Relaxed structures from a DFT study of an adatom of Sn on free-standing monolayer SnO

They can include metastable forms and reference structures, such as a clean host or a free molecule. Learned potentials proposed many of the starting structures, and made any amorphous part.

A slab (O50Sn51, charge -1, net moment 1 μB), relaxed in HSE06:
101
Lattice="18.8887 0 0 0 18.8887 0 0 0 18" pbc="T T F"
Sn 12.992 12.993 6.56
Sn 13.176 16.913 6.642
Sn 1.722 1.718 6.777
Sn 5.595 1.874 6.77
Sn 17.025 1.871 6.788
Sn 9.534 2.054 6.788
Sn 5.472 5.535 6.78
Sn 9.424 5.582 6.829
Sn 1.818 5.696 6.8
Sn 9.296 9.206 6.789
Sn 5.655 9.393 6.82
Sn 13.171 9.365 6.813
Sn 2.009 9.627 6.844
Sn 17.088 9.639 6.84
Sn 9.413 13.189 6.761
Sn 16.891 13.249 6.833
Sn 5.826 13.321 6.823
Sn 16.862 16.716 6.822
Sn 1.893 16.895 6.802
Sn 5.804 17.118 6.783
Sn 9.568 17.17 6.754
Sn 13.407 2.041 6.88
Sn 13.405 5.743 6.898
Sn 17.119 5.846 6.852
Sn 2.013 13.336 6.895
O 12.751 14.978 7.299
O 14.898 12.84 7.447
O 7.561 2.008 7.834
O 1.723 3.665 7.824
O 7.384 5.506 7.834
O 9.289 11.14 7.779
O 9.536 15.237 7.811
O 16.907 18.673 7.765
O 9.553 0.222 7.922
O 3.605 1.759 7.867
O 11.464 2.101 7.899
O 17.117 3.88 7.855
O 11.452 5.652 7.917
O 5.511 7.404 7.9
O 1.948 7.683 7.883
O 11.158 9.207 7.882
O 15.149 9.548 7.897
O 5.804 11.361 7.882
O 5.883 15.265 7.937
O 18.794 16.779 7.866
O 3.894 17.055 7.867
O 7.714 17.197 7.945
O 11.447 17.22 7.916
O 5.715 0.096 8.011
O 13.354 0.257 8.047
O 18.761 1.737 8.044
O 5.46 3.666 8.001
O 3.587 5.568 8.031
O 17.153 7.779 8.01
O 0.149 9.656 7.979
O 12.969 11.132 8.001
O 11.128 13.04 8.024
O 0.135 13.316 7.992
O 4.013 13.35 8.021
O 14.868 16.886 7.991
O 1.776 18.707 7.976
O 15.366 1.92 8.144
O 9.47 3.849 8.125
O 13.486 3.876 8.091
O 0.072 5.791 8.089
O 15.313 5.844 8.07
O 9.322 7.31 8.084
O 13.299 7.598 8.102
O 7.448 9.23 8.051
O 3.881 9.517 8.071
O 2.085 11.49 8.067
O 17.08 11.472 8.069
O 7.676 13.282 8.067
O 2.046 15.173 8.112
O 16.852 14.96 8.241
Sn 11.428 15.052 8.926
Sn 14.959 11.453 9.015
Sn 15.167 18.818 9.008
Sn 11.446 0.136 9.102
Sn 7.654 0.155 9.087
Sn 3.579 3.645 9.089
Sn 7.459 3.752 9.109
Sn 18.88 3.754 9.111
Sn 7.4 7.349 9.128
Sn 3.73 7.539 9.131
Sn 0.119 7.742 9.148
Sn 11.14 11.161 9.086
Sn 7.586 11.272 9.102
Sn 3.969 15.232 9.143
Sn 7.747 15.252 9.094
Sn 18.737 18.664 9.102
Sn 3.736 18.848 9.089
Sn 11.438 3.853 9.167
Sn 15.347 3.884 9.203
Sn 11.302 7.474 9.151
Sn 15.233 7.748 9.177
Sn 3.957 11.437 9.169
Sn 0.081 11.492 9.181
Sn 18.875 15.085 9.218
Sn 15.18 15.415 9.607
Sn 16.093 17.656 11.44

A slab (O50Sn51, charge -2), relaxed in HSE06:
101
Lattice="18.8887 0 0 0 18.8887 0 0 0 18" pbc="T T F"
Sn 13.164 12.987 6.443
Sn 17.05 13.011 6.456
Sn 5.679 1.696 6.598
Sn 1.747 1.798 6.625
Sn 9.593 1.837 6.628
Sn 5.653 5.447 6.587
Sn 1.998 5.569 6.607
Sn 9.326 5.595 6.609
Sn 2.123 9.419 6.579
Sn 9.204 9.397 6.58
Sn 13.138 9.385 6.608
Sn 17.114 9.402 6.61
Sn 5.652 9.452 6.606
Sn 9.441 13.246 6.602
Sn 1.899 13.281 6.61
Sn 5.673 13.439 6.643
Sn 13.355 16.822 6.621
Sn 16.84 16.825 6.63
Sn 1.646 17.022 6.634
Sn 5.687 17.031 6.618
Sn 9.702 17.012 6.627
Sn 13.291 2.046 6.685
Sn 16.918 2.023 6.677
Sn 13.188 5.802 6.661
Sn 17.063 5.79 6.66
O 15.105 12.712 7.264
O 12.997 14.876 7.353
O 17.197 14.888 7.39
O 5.644 7.408 7.589
O 11.076 9.345 7.645
O 15.132 9.385 7.633
O 7.713 17.046 7.646
O 3.665 17.051 7.633
O 16.841 0.134 7.734
O 13.348 0.155 7.732
O 3.704 1.716 7.672
O 7.653 1.742 7.688
O 11.202 5.736 7.73
O 15.132 5.878 7.736
O 2.137 7.479 7.703
O 9.184 7.48 7.735
O 0.272 9.373 7.67
O 2.121 11.32 7.662
O 9.214 11.283 7.67
O 5.661 11.503 7.663
O 11.444 2.011 7.825
O 18.768 1.963 7.811
O 5.664 3.504 7.773
O 1.893 3.677 7.772
O 9.434 3.728 7.783
O 3.858 5.451 7.818
O 7.445 5.47 7.809
O 0.148 5.708 7.755
O 13.064 11.115 7.846
O 17.175 11.148 7.84
O 0.131 13.043 7.788
O 11.214 13.001 7.778
O 3.774 13.423 7.795
O 7.572 13.395 7.794
O 1.74 15.198 7.787
O 9.608 15.163 7.762
O 18.629 17.039 7.844
O 1.695 18.858 7.835
O 9.658 18.877 7.803
O 15.106 2.115 7.945
O 13.231 4.008 7.866
O 17.006 3.982 7.852
O 13.113 7.619 7.914
O 17.151 7.618 7.898
O 3.948 9.432 7.908
O 7.358 9.42 7.897
O 5.687 15.295 7.892
O 11.585 17.029 7.863
O 5.691 18.808 7.877
O 15.088 16.945 7.967
Sn 15.115 11.325 8.801
Sn 15.095 0.057 8.887
Sn 3.776 3.567 8.918
Sn 7.552 3.592 8.922
Sn 3.902 7.447 8.915
Sn 7.399 7.448 8.918
Sn 0.211 7.575 8.91
Sn 11.142 7.576 8.91
Sn 0.16 11.24 8.903
Sn 11.183 11.205 8.897
Sn 3.855 11.432 8.911
Sn 7.473 11.415 8.91
Sn 11.553 14.971 8.869
Sn 18.67 14.996 8.88
Sn 7.692 15.241 8.923
Sn 3.671 15.26 8.926
Sn 3.668 18.816 8.906
Sn 7.7 18.824 8.905
Sn 0.02 3.819 8.957
Sn 11.316 3.86 8.961
Sn 15.12 4.004 9.019
Sn 15.131 7.676 8.951
Sn 11.552 18.878 8.999
Sn 18.656 18.87 8.999
Sn 15.078 15.833 9.993
Sn 15.078 18.166 11.557

A slab (O50Sn51, charge -2), relaxed in HSE06:
101
Lattice="18.8887 0 0 0 18.8887 0 0 0 18" pbc="T T F"
Sn 13.155 1.792 6.617
Sn 1.841 13.056 6.578
Sn 9.246 1.791 6.731
Sn 13.107 5.466 6.729
Sn 9.464 5.713 6.724
Sn 1.78 9.35 6.745
Sn 5.791 9.469 6.743
Sn 5.565 13.047 6.732
Sn 17.14 1.909 6.787
Sn 5.655 1.95 6.803
Sn 16.907 5.517 6.76
Sn 1.916 5.783 6.796
Sn 5.804 5.863 6.783
Sn 16.754 9.378 6.757
Sn 13.245 9.476 6.823
Sn 9.658 9.583 6.809
Sn 9.523 13.308 6.837
Sn 16.995 13.304 6.778
Sn 9.299 16.846 6.763
Sn 5.488 16.873 6.763
Sn 1.903 17.014 6.792
Sn 13.312 17.1 6.821
Sn 2.027 2.025 6.887
Sn 13.356 13.462 6.92
Sn 17.212 17.149 6.945
O 15.115 2.151 7.34
O 2.162 14.984 7.363
O 18.875 12.898 7.622
O 3.813 9.365 7.707
O 13.003 0.033 7.821
O 9.301 3.782 7.756
O 18.854 5.708 7.84
O 13.162 7.427 7.794
O 18.598 9.349 7.843
O 16.737 11.336 7.789
O 7.523 13.155 7.825
O 11.242 16.911 7.781
O 5.597 18.862 7.811
O 10.979 1.779 7.923
O 12.974 3.55 7.9
O 5.771 3.97 7.872
O 14.953 5.414 7.871
O 11.261 5.575 7.945
O 3.909 5.9 7.878
O 16.776 7.377 7.885
O 9.615 7.656 7.86
O 7.787 9.567 7.891
O 13.317 11.483 7.901
O 3.648 12.883 7.851
O 5.456 14.889 7.859
O 7.305 16.812 7.929
O 9.208 18.69 7.854
O 2.048 0.147 7.987
O 7.462 1.866 8.034
O 17.095 3.728 8.02
O 2.041 4.012 8.017
O 7.679 5.838 7.975
O 1.813 7.609 8.046
O 5.855 7.727 8.026
O 1.791 10.999 8.042
O 5.713 11.223 7.993
O 9.64 11.488 8.012
O 11.473 13.44 8.012
O 17.13 15.181 7.997
O 3.721 16.983 8.043
O 15.273 17.163 7.973
O 0.253 2.05 8.086
O 3.912 2.063 8.087
O 14.984 9.353 8.092
O 11.489 9.538 8.086
O 9.333 15.079 8.088
O 17.226 0.171 8.152
O 15.146 13.431 8.192
O 13.357 15.362 8.193
O 0.199 17.096 8.196
Sn 3.536 14.902 8.949
Sn 15.005 3.494 8.957
Sn 11.158 3.63 9.036
Sn 18.711 7.534 9.05
Sn 18.763 11.288 8.976
Sn 11.227 18.825 8.99
Sn 3.843 0.004 9.137
Sn 0.066 3.901 9.147
Sn 7.586 3.852 9.066
Sn 3.915 3.992 9.116
Sn 14.97 7.347 9.061
Sn 11.399 7.496 9.076
Sn 3.834 7.681 9.072
Sn 7.748 7.699 9.1
Sn 3.7 11.146 9.059
Sn 7.619 11.375 9.086
Sn 7.353 14.981 9.077
Sn 15.272 15.324 9.139
Sn 7.418 18.762 9.057
Sn 15.107 11.381 9.151
Sn 11.489 11.484 9.156
Sn 11.329 15.265 9.175
Sn 0.228 0.159 9.256
Sn 18.66 15.418 9.59
Sn 15.525 18.701 9.565
Sn 16.488 16.492 11.422

A slab (O50Sn51, charge +2), relaxed in rev-vdW-DF2:
101
Lattice="19.0771 0 0 0 19.0771 0 0 0 18" pbc="T T F"
Sn 17.169 17.176 6.675
Sn 17.386 2.146 7.261
Sn 16.953 13.118 7.26
Sn 2.146 16.955 7.262
Sn 13.116 17.388 7.26
Sn 13.333 1.999 7.449
Sn 13.269 13.336 7.45
Sn 2.001 1.924 7.451
Sn 9.473 5.603 7.528
Sn 5.599 5.789 7.529
Sn 9.664 9.477 7.528
Sn 5.785 9.667 7.529
Sn 1.923 13.267 7.452
Sn 5.593 1.834 7.596
Sn 9.348 1.891 7.617
Sn 13.425 5.589 7.595
Sn 1.895 5.91 7.618
Sn 13.374 9.349 7.618
Sn 1.834 9.672 7.596
Sn 5.91 13.37 7.619
Sn 9.675 13.425 7.595
Sn 17.296 5.818 7.69
Sn 17.046 9.436 7.691
Sn 5.823 17.041 7.692
Sn 9.441 17.291 7.69
O 17.029 15.297 7.934
O 19.047 17.035 7.938
O 15.291 17.314 7.939
O 17.308 19.052 7.943
O 15.527 1.912 8.46
O 18.804 13.357 8.467
O 13.355 15.532 8.462
O 1.912 18.808 8.467
O 13.487 0.108 8.636
O 0.109 1.773 8.636
O 11.418 1.914 8.578
O 1.918 3.839 8.579
O 13.355 11.421 8.577
O 3.836 13.35 8.579
O 15.16 13.492 8.638
O 1.769 15.159 8.638
O 5.522 3.827 8.661
O 17.411 3.835 8.716
O 11.433 5.522 8.662
O 7.498 5.71 8.679
O 9.556 7.503 8.679
O 5.704 7.768 8.678
O 7.762 9.561 8.676
O 3.823 9.746 8.663
O 9.746 11.436 8.666
O 16.931 11.423 8.71
O 3.838 16.928 8.715
O 11.426 17.408 8.714
O 3.689 1.799 8.833
O 7.403 1.902 8.821
O 9.39 3.743 8.834
O 13.457 3.685 8.833
O 15.375 5.602 8.804
O 3.743 5.87 8.84
O 13.362 7.401 8.818
O 1.903 7.858 8.816
O 11.525 9.393 8.836
O 18.964 9.654 8.81
O 5.866 11.524 8.842
O 1.796 11.58 8.832
O 7.86 13.358 8.815
O 11.583 13.459 8.832
O 9.66 15.371 8.807
O 5.609 18.961 8.807
O 9.422 0.122 8.964
O 0.127 5.836 8.966
O 17.171 7.626 8.989
O 15.141 9.42 8.969
O 5.839 15.135 8.971
O 7.633 17.164 8.99
Sn 18.814 15.33 9.252
Sn 15.327 15.526 9.252
Sn 19.015 18.819 9.257
Sn 15.52 19.018 9.256
Sn 11.456 0.142 9.925
Sn 11.402 3.733 9.913
Sn 15.42 3.692 9.891
Sn 0.145 3.802 9.926
Sn 7.443 3.849 9.933
Sn 3.735 3.857 9.915
Sn 11.415 7.445 9.933
Sn 7.63 7.635 9.853
Sn 3.847 7.82 9.934
Sn 7.819 11.416 9.934
Sn 11.535 11.404 9.914
Sn 3.854 11.532 9.915
Sn 15.123 11.455 9.926
Sn 18.914 11.568 9.892
Sn 3.804 15.12 9.928
Sn 11.572 15.421 9.891
Sn 3.697 18.916 9.894
Sn 7.494 0.047 10.093
Sn 15.214 7.488 10.093
Sn 0.051 7.767 10.092
Sn 7.773 15.209 10.093
Sn 17.169 17.166 11.325

A slab (O50Sn51, charge +1, net moment 1 μB), relaxed in rev-vdW-DF2:
101
Lattice="19.0771 0 0 0 19.0771 0 0 0 18" pbc="T T F"
Sn 17.26 2.163 6.661
Sn 17.069 16.923 6.651
Sn 1.87 1.846 6.86
Sn 13.428 2.059 6.857
Sn 9.406 5.541 6.943
Sn 5.633 5.592 6.949
Sn 2.001 5.834 6.934
Sn 13.341 5.759 6.928
Sn 17.302 5.956 6.939
Sn 9.438 9.463 6.921
Sn 5.81 9.614 6.92
Sn 17.038 13.111 6.922
Sn 13.257 13.225 6.928
Sn 1.92 13.331 6.921
Sn 5.848 13.543 6.944
Sn 1.829 17.029 6.863
Sn 13.383 17.221 6.852
Sn 5.612 1.742 7.009
Sn 9.519 1.875 7.006
Sn 13.21 9.4 6.962
Sn 17.174 9.532 7.006
Sn 2.052 9.67 6.958
Sn 9.621 13.476 6.95
Sn 5.746 17.202 7.011
Sn 9.652 17.325 7.006
O 17.162 0.003 7.478
O 1.887 3.782 7.947
O 13.374 15.279 7.934
O 19.008 1.899 8.019
O 11.564 1.961 8.04
O 15.481 2.06 7.955
O 17.324 4.014 7.984
O 11.367 5.607 8.038
O 15.34 5.845 8.031
O 9.365 7.45 8.046
O 5.729 7.593 7.98
O 9.519 11.479 7.986
O 5.88 11.633 8.043
O 18.996 13.237 8.021
O 3.887 13.484 8.039
O 17.006 15.059 7.959
O 18.839 17.024 7.952
O 3.696 17.122 8.038
O 15.32 17.176 8.014
O 13.589 0.165 8.058
O 7.547 1.797 8.12
O 13.471 3.88 8.128
O 2.086 7.788 8.107
O 15.16 9.438 8.077
O 0.112 9.633 8.081
O 13.176 11.277 8.115
O 1.781 15.209 8.13
O 7.723 17.275 8.12
O 1.661 18.909 8.076
O 3.62 1.706 8.157
O 5.543 3.619 8.153
O 7.474 5.516 8.153
O 3.797 5.694 8.239
O 0.174 5.886 8.166
O 13.234 7.545 8.235
O 11.248 9.388 8.16
O 7.621 9.539 8.222
O 4.004 9.687 8.166
O 2.026 11.539 8.217
O 15.091 13.178 8.153
O 11.462 13.368 8.235
O 7.779 13.561 8.154
O 9.719 15.447 8.153
O 11.643 17.357 8.155
O 9.641 0.088 8.322
O 9.475 3.688 8.267
O 17.268 7.735 8.295
O 17.081 11.336 8.285
O 5.785 15.395 8.277
O 5.63 18.983 8.332
Sn 15.502 0.079 8.874
Sn 18.82 18.996 8.882
Sn 0.062 3.883 9.221
Sn 15.413 3.933 9.214
Sn 18.912 15.145 9.202
Sn 15.2 15.182 9.204
Sn 11.618 0.132 9.333
Sn 3.688 3.724 9.308
Sn 11.476 3.805 9.302
Sn 7.544 7.535 9.278
Sn 11.275 7.493 9.302
Sn 15.231 7.629 9.343
Sn 3.931 7.703 9.305
Sn 0.166 7.766 9.349
Sn 15.105 11.304 9.344
Sn 11.325 11.365 9.306
Sn 0.034 11.45 9.334
Sn 7.703 11.541 9.279
Sn 3.976 11.588 9.299
Sn 3.779 15.28 9.305
Sn 11.575 15.342 9.303
Sn 3.648 18.943 9.342
Sn 7.503 3.68 9.359
Sn 7.759 15.395 9.362
Sn 7.637 19.075 9.413
Sn 17.151 19.062 11.349

A slab (O50Sn51), relaxed in rev-vdW-DF2:
101
Lattice="19.0771 0 0 0 19.0771 0 0 0 18" pbc="T T F"
Sn 16.948 16.803 6.748
Sn 17.212 2.034 6.77
Sn 13.234 17.039 6.811
Sn 13.468 2.114 6.926
Sn 13.117 13.083 6.88
Sn 1.957 17.116 6.92
Sn 1.749 1.702 7.017
Sn 9.59 2.045 7.021
Sn 5.486 5.506 7.02
Sn 9.449 5.611 7.013
Sn 1.854 5.726 7.04
Sn 13.496 5.861 7.032
Sn 17.341 5.972 7.038
Sn 9.343 9.315 6.987
Sn 5.684 9.488 6.988
Sn 2.04 9.693 7.02
Sn 9.522 13.329 7.024
Sn 17.002 13.27 7.014
Sn 2.035 13.455 6.981
Sn 5.894 13.514 7.012
Sn 9.664 17.325 7.042
Sn 5.643 1.81 7.095
Sn 13.282 9.458 7.063
Sn 17.27 9.697 7.082
Sn 5.891 17.33 7.087
O 12.908 15.107 7.61
O 17.006 18.873 7.563
O 15.03 12.978 7.842
O 18.891 16.931 7.801
O 17.317 3.946 7.975
O 9.348 11.266 8.025
O 5.827 11.523 8.036
O 13.494 0.253 8.083
O 7.638 1.973 8.137
O 15.5 1.998 8.099
O 11.588 2.128 8.079
O 1.716 3.626 8.073
O 7.406 5.502 8.084
O 11.509 5.721 8.059
O 5.535 7.45 8.066
O 1.994 7.732 8.095
O 11.222 9.292 8.107
O 0.11 13.431 8.087
O 9.652 15.377 8.128
O 15.043 17.061 8.081
O 3.882 17.272 8.092
O 9.692 0.218 8.227
O 3.593 1.668 8.181
O 18.851 1.694 8.189
O 13.593 3.953 8.187
O 15.471 5.915 8.209
O 15.306 9.597 8.154
O 0.19 9.74 8.217
O 2.114 11.622 8.2
O 4.011 13.537 8.164
O 2.008 15.359 8.195
O 5.911 15.462 8.24
O 11.585 17.369 8.204
O 5.479 3.614 8.321
O 3.608 5.563 8.331
O 9.338 7.379 8.268
O 17.362 7.844 8.3
O 7.462 9.343 8.273
O 3.918 9.617 8.292
O 13.103 11.187 8.345
O 17.249 11.538 8.336
O 11.26 13.144 8.329
O 7.73 13.447 8.314
O 17.004 15.085 8.316
O 7.822 17.367 8.274
O 1.643 18.829 8.305
O 5.774 0.06 8.444
O 9.547 3.866 8.362
O 0.105 5.829 8.369
O 13.394 7.656 8.355
Sn 15.36 0 8.956
Sn 18.713 18.775 8.976
Sn 11.553 15.198 9.245
Sn 11.627 0.173 9.319
Sn 19.023 3.787 9.341
Sn 15.475 3.934 9.303
Sn 7.601 11.39 9.336
Sn 15.122 11.483 9.346
Sn 19.066 15.248 9.268
Sn 3.581 3.633 9.407
Sn 7.533 3.766 9.408
Sn 11.559 3.916 9.352
Sn 7.421 7.418 9.351
Sn 11.349 7.523 9.371
Sn 3.784 7.617 9.374
Sn 0.17 7.82 9.428
Sn 15.367 7.778 9.434
Sn 11.209 11.228 9.386
Sn 0.128 11.622 9.383
Sn 3.985 11.586 9.351
Sn 3.938 15.381 9.352
Sn 7.814 15.386 9.416
Sn 3.747 18.983 9.445
Sn 7.78 0.144 9.455
Sn 15.457 15.64 9.702
Sn 16.925 18.078 11.252

A slab (O50Sn51, charge -1, net moment 1 μB), relaxed in rev-vdW-DF2:
101
Lattice="19.0771 0 0 0 19.0771 0 0 0 18" pbc="T T F"
Sn 13.103 13.087 6.558
Sn 13.271 17.066 6.623
Sn 1.706 1.702 6.797
Sn 5.65 1.861 6.797
Sn 17.142 1.876 6.78
Sn 9.645 2.064 6.801
Sn 5.508 5.54 6.787
Sn 9.506 5.633 6.832
Sn 1.807 5.7 6.81
Sn 9.348 9.288 6.79
Sn 5.665 9.465 6.822
Sn 13.3 9.456 6.825
Sn 2.025 9.698 6.845
Sn 9.467 13.298 6.773
Sn 17.074 13.351 6.816
Sn 5.858 13.467 6.845
Sn 17.003 16.859 6.8
Sn 1.885 17.073 6.827
Sn 5.863 17.299 6.82
Sn 9.652 17.315 6.772
Sn 13.525 2.063 6.853
Sn 13.528 5.831 6.901
Sn 17.274 5.897 6.866
Sn 17.266 9.723 6.851
Sn 2.038 13.489 6.901
O 12.866 15.092 7.311
O 15.051 12.937 7.434
O 9.335 11.232 7.81
O 9.602 15.349 7.83
O 17.019 18.849 7.752
O 13.456 0.174 7.943
O 3.628 1.747 7.886
O 7.653 2.006 7.854
O 11.601 2.117 7.938
O 1.708 3.654 7.866
O 17.239 3.896 7.868
O 7.447 5.535 7.851
O 11.542 5.732 7.923
O 5.533 7.438 7.903
O 1.951 7.709 7.881
O 11.247 9.3 7.881
O 15.306 9.634 7.916
O 5.807 11.467 7.886
O 18.936 16.943 7.887
O 3.914 17.236 7.891
O 9.678 0.215 7.958
O 17.334 7.849 8.042
O 0.169 9.738 8.015
O 13.096 11.232 8.043
O 11.217 13.133 8.031
O 0.131 13.444 7.99
O 5.933 15.434 7.989
O 14.999 17.004 7.968
O 11.537 17.33 7.963
O 7.804 17.368 8
O 1.755 18.886 8.044
O 5.775 0.089 8.091
O 18.889 1.732 8.062
O 5.515 3.664 8.053
O 13.599 3.946 8.086
O 3.602 5.567 8.052
O 0.048 5.806 8.133
O 15.456 5.917 8.103
O 9.378 7.391 8.103
O 7.465 9.31 8.073
O 3.888 9.577 8.12
O 2.111 11.607 8.06
O 17.261 11.571 8.101
O 7.71 13.396 8.114
O 4.035 13.51 8.071
O 15.441 1.928 8.154
O 9.573 3.878 8.15
O 13.417 7.686 8.155
O 17.001 15.07 8.24
O 2.037 15.343 8.164
Sn 15.113 11.567 9.05
Sn 11.532 15.172 8.96
Sn 15.262 18.964 9.008
Sn 11.578 0.113 9.128
Sn 3.595 3.64 9.139
Sn 11.225 11.25 9.122
Sn 7.61 11.362 9.143
Sn 18.856 18.837 9.144
Sn 7.753 0.157 9.152
Sn 7.539 3.77 9.153
Sn 19.021 3.755 9.157
Sn 11.562 3.905 9.2
Sn 15.462 3.919 9.236
Sn 7.436 7.402 9.159
Sn 3.742 7.568 9.164
Sn 11.388 7.558 9.187
Sn 0.124 7.794 9.192
Sn 15.384 7.832 9.229
Sn 3.975 11.544 9.209
Sn 0.098 11.604 9.213
Sn 3.99 15.403 9.205
Sn 7.817 15.389 9.156
Sn 3.754 19.029 9.154
Sn 19.033 15.225 9.253
Sn 15.277 15.493 9.574
Sn 16.207 17.758 11.442

A slab (O50Sn51, charge -2), relaxed in rev-vdW-DF2:
101
Lattice="19.0771 0 0 0 19.0771 0 0 0 18" pbc="T T F"
Sn 13.211 1.799 6.612
Sn 1.802 13.211 6.611
Sn 9.388 1.779 6.744
Sn 17.262 1.954 6.73
Sn 13.203 5.554 6.728
Sn 9.587 5.811 6.727
Sn 1.78 9.386 6.743
Sn 5.812 9.584 6.725
Sn 5.555 13.202 6.727
Sn 1.956 17.262 6.731
Sn 5.795 1.964 6.785
Sn 2.083 2.082 6.843
Sn 17.041 5.552 6.753
Sn 1.964 5.793 6.784
Sn 5.92 5.918 6.765
Sn 16.969 9.417 6.761
Sn 13.428 9.6 6.805
Sn 9.744 9.742 6.782
Sn 9.601 13.427 6.805
Sn 17.252 13.445 6.775
Sn 5.553 17.041 6.754
Sn 9.416 16.968 6.761
Sn 13.446 17.25 6.775
Sn 13.569 13.568 6.858
Sn 17.375 17.373 6.858
O 15.203 2.188 7.304
O 2.191 15.202 7.304
O 9.441 3.823 7.733
O 3.825 9.438 7.731
O 13.147 0.003 7.839
O 19.044 5.704 7.811
O 13.292 7.554 7.795
O 17.02 11.395 7.788
O 0.006 13.145 7.837
O 7.554 13.291 7.794
O 11.394 17.019 7.788
O 5.705 19.044 7.812
O 13.046 3.608 7.882
O 5.918 4.002 7.864
O 15.054 5.477 7.886
O 4.002 5.916 7.862
O 16.947 7.403 7.925
O 9.714 7.819 7.856
O 18.825 9.347 7.874
O 7.82 9.712 7.855
O 13.536 11.618 7.914
O 3.61 13.045 7.883
O 11.618 13.535 7.913
O 5.478 15.053 7.886
O 17.342 15.409 7.91
O 7.403 16.946 7.927
O 15.411 17.34 7.908
O 9.347 18.825 7.875
O 2.096 0.219 7.977
O 11.104 1.768 8.003
O 0.219 2.095 7.975
O 17.201 3.758 8.044
O 11.362 5.697 8.009
O 7.809 5.922 8.012
O 5.924 7.807 8.012
O 11.627 9.708 8.049
O 1.77 11.101 8.002
O 5.698 11.36 8.006
O 9.708 11.626 8.048
O 3.759 17.201 8.045
O 17.352 0.212 8.113
O 7.606 1.861 8.072
O 4.025 2.096 8.057
O 2.096 4.024 8.056
O 1.861 7.605 8.07
O 15.182 9.447 8.115
O 15.438 13.544 8.138
O 9.447 15.181 8.115
O 13.544 15.438 8.139
O 0.215 17.351 8.115
Sn 15.107 3.519 8.967
Sn 18.956 11.359 9.041
Sn 3.521 15.106 8.967
Sn 11.36 18.954 9.042
Sn 3.908 0.049 9.146
Sn 11.262 3.686 9.082
Sn 0.048 3.907 9.144
Sn 7.721 3.893 9.092
Sn 4.019 4.019 9.129
Sn 15.11 7.419 9.099
Sn 18.918 7.528 9.087
Sn 3.893 7.719 9.091
Sn 11.514 7.654 9.098
Sn 7.83 7.829 9.111
Sn 3.688 11.259 9.08
Sn 7.655 11.513 9.097
Sn 7.419 15.108 9.099
Sn 15.482 15.482 9.113
Sn 7.529 18.918 9.088
Sn 0.206 0.205 9.219
Sn 15.342 11.495 9.164
Sn 11.635 11.635 9.151
Sn 11.494 15.341 9.164
Sn 18.912 15.613 9.508
Sn 15.613 18.911 9.505
Sn 16.691 16.688 11.389
